Relaxed surfaces of Hf5MoN6 (C2/m)

Miller indices refer to the conventional cell with roughly a = 5.5 Å, b = 9.6 Å, c = 5.5 Å, beta = 109.4°. A slab's termination, or an adsorbate's site, needn't be the most stable one. Unless it was free, the lattice is the bulk crystal's, which may come from another functional.

A (10-1) slab (25 Hf, 5 Mo and 30 N atoms), relaxed in r2SCAN:
60
Lattice="6.3766 0 0 0 9.5512 0 0 0 24.0362" pbc="T T F"
N 3.248 0 7.334
N 0.022 0 7.407
N 0.092 3.134 7.475
N 3.193 3.172 7.501
N 0.092 6.417 7.475
N 3.193 6.379 7.501
Hf 4.809 1.599 7.632
Hf 1.61 4.776 7.555
Hf 4.809 7.952 7.632
Hf 1.642 1.55 7.66
Hf 1.642 8.001 7.66
Mo 4.917 4.776 7.806
Hf 0.036 0 9.738
Mo 3.157 0 9.696
N 1.656 4.776 9.661
N 4.824 1.612 9.763
N 1.566 1.656 9.791
Hf 3.207 3.166 9.775
Hf 6.368 3.281 9.769
Hf 6.368 6.271 9.769
Hf 3.207 6.385 9.775
N 1.566 7.895 9.791
N 4.824 7.939 9.763
N 4.723 4.776 9.911
N 0.014 0 12.044
N 3.155 0 11.992
Hf 4.772 1.517 12.018
Hf 1.584 1.584 12.018
N 3.218 3.128 12.026
N 6.327 3.128 12.01
Mo 1.584 4.776 12.018
Hf 4.772 4.776 12.018
N 3.218 6.423 12.026
N 6.327 6.423 12.01
Hf 1.584 7.967 12.018
Hf 4.772 8.034 12.018
N 4.822 4.776 14.126
N 1.603 1.656 14.245
N 1.603 7.895 14.245
Mo 0.012 0 14.34
Hf 3.132 0 14.298
N 4.721 1.612 14.273
Hf 6.338 3.166 14.261
Hf 3.177 3.281 14.267
Hf 3.177 6.271 14.267
Hf 6.338 6.385 14.261
N 4.721 7.939 14.273
N 1.512 4.776 14.375
Mo 4.628 4.776 16.23
Hf 1.526 1.55 16.376
Hf 4.735 1.599 16.404
Hf 1.526 8.001 16.376
Hf 4.735 7.952 16.404
N 6.352 3.172 16.535
Hf 1.558 4.776 16.481
N 6.352 6.379 16.535
N 3.146 0 16.629
N 3.077 3.134 16.562
N 3.077 6.417 16.562
N 6.296 0 16.702

A (131) slab (25 Hf, 5 Mo and 30 N atoms), relaxed in r2SCAN:
60
Lattice="7.114 0 0 2.7993 8.5202 0 0 0 24.1446" pbc="T T F"
N 4.976 0.75 7.387
N 7.816 2.173 7.525
N 3.515 3.55 7.541
N 6.429 4.991 7.536
N 9.138 6.443 7.522
N 4.915 7.906 7.466
Hf 1.468 4.326 7.617
Hf 2.853 1.419 7.693
Hf 5.651 2.897 7.664
Hf 7.021 7.132 7.679
Hf 9.9 8.517 7.675
Mo 4.221 5.805 7.834
N 1.412 4.282 9.718
N 0.038 0.004 9.802
Mo 4.959 0.74 9.763
N 2.776 1.448 9.815
Hf 7.746 2.164 9.843
N 5.663 2.907 9.766
Hf 3.561 3.577 9.846
Hf 6.343 5.012 9.835
Hf 2.13 6.405 9.835
N 7.104 7.088 9.823
Hf 4.974 7.773 9.782
N 4.225 5.68 9.992
Hf 5.748 2.829 11.968
Hf 0 0 12.072
N 4.973 0.706 12.094
Hf 2.827 1.431 12.067
N 0.731 2.086 12.09
N 3.597 3.515 12.075
Mo 1.4 4.26 12.072
N 6.316 5.005 12.07
N 9.183 6.434 12.054
Hf 7.086 7.089 12.077
N 4.94 7.814 12.051
Hf 4.165 5.691 12.176
N 5.688 2.841 14.153
N 2.809 1.432 14.322
Hf 7.783 2.115 14.309
Hf 3.57 3.508 14.31
Hf 6.352 4.943 14.298
Hf 2.167 6.357 14.302
N 7.137 7.072 14.329
N 9.875 8.516 14.343
Hf 4.939 0.747 14.362
N 8.501 4.238 14.427
N 4.25 5.614 14.379
Mo 4.955 7.781 14.382
Mo 5.692 2.715 16.31
Hf 0.014 0.004 16.469
Hf 2.892 1.388 16.465
Hf 8.445 4.194 16.527
Hf 4.262 5.623 16.48
Hf 7.061 7.101 16.452
N 0.775 2.077 16.623
N 3.484 3.53 16.608
N 6.398 4.97 16.603
N 2.097 6.348 16.62
N 4.999 0.614 16.679
N 4.937 7.77 16.758
